Relaxed crystal structures

Al3B4N (R3m), relaxed in r2SCAN:
{"group": "R3m", "cell": {"a": 3.017, "c": 27.771}, "sites": [["Al", "3a", 0, 0, 0], ["Al", "3a", 0, 0, 0.1156], ["Al", "3a", 0, 0, 0.8766], ["N", "3a", 0, 0, 0.1806], ["B", "3a", 0, 0, 0.397], ["B", "3a", 0, 0, 0.7304], ["B", "3a", 0, 0, 0.2808], ["B", "3a", 0, 0, 0.6113]]}

Al3B4N (P3m1), relaxed in r2SCAN:
{"group": "P3m1", "cell": {"a": 3.043, "c": 9.254}, "sites": [["Al", "1a", 0, 0, 0], ["B", "1b", "1/3", "2/3", 0.1949], ["B", "1c", "2/3", "1/3", 0.1905], ["Al", "1a", 0, 0, 0.3458], ["N", "1a", 0, 0, 0.5418], ["Al", "1b", "1/3", "2/3", 0.6217], ["B", "1b", "1/3", "2/3", 0.8498], ["B", "1c", "2/3", "1/3", 0.8404]]}

Al3B4N (P3m1), relaxed in r2SCAN:
{"group": "P3m1", "cell": {"a": 3.074, "c": 9.499}, "sites": [["Al", "1a", 0, 0, 0], ["B", "1a", 0, 0, 0.2198], ["B", "1b", "1/3", "2/3", 0.2146], ["Al", "1c", "2/3", "1/3", 0.3571], ["N", "1c", "2/3", "1/3", 0.5506], ["Al", "1b", "1/3", "2/3", 0.626], ["B", "1b", "1/3", "2/3", 0.8528], ["B", "1c", "2/3", "1/3", 0.8607]]}

Al3B4N (Cm), relaxed in r2SCAN:
{"group": "Cm", "cell": {"a": 5.331, "b": 3.072, "c": 9.688, "beta": 105.11}, "sites": [["Al", "2a", 0, 0, 0], ["Al", "2a", 0.2045, 0, 0.7283], ["Al", "2a", 0.5097, 0, 0.3694], ["B", "2a", 0.1088, 0, 0.2267], ["B", "2a", 0.4697, 0, 0.5869], ["B", "2a", 0.7703, 0, 0.2174], ["B", "2a", 0.8044, 0, 0.5846], ["N", "2a", 0.2967, 0, 0.9232]]}

Al2BC (R-3m), relaxed in r2SCAN:
{"group": "R-3m", "cell": {"a": 3.256, "c": 33.62}, "sites": [["Al", "6c", 0, 0, 0.0454], ["C", "6c", 0, 0, 0.1028], ["Al", "6c", 0, 0, 0.4436], ["B", "6c", 0, 0, 0.3402]]}

VAl3B4 (R-3m), relaxed in r2SCAN:
{"group": "R-3m", "cell": {"a": 2.96, "c": 32.256}, "sites": [["V", "3a", 0, 0, 0], ["Al", "6c", 0, 0, 0.1], ["Al", "3b", 0, 0, 0.5], ["B", "6c", 0, 0, 0.3821], ["B", "6c", 0, 0, 0.2829]]}

Al2BC (R-3m), relaxed in r2SCAN:
{"group": "R-3m", "cell": {"a": 3.349, "c": 27.066}, "sites": [["Al", "6c", 0, 0, 0.0505], ["C", "6c", 0, 0, 0.1209], ["Al", "6c", 0, 0, 0.2008], ["B", "6c", 0, 0, 0.3293]]}
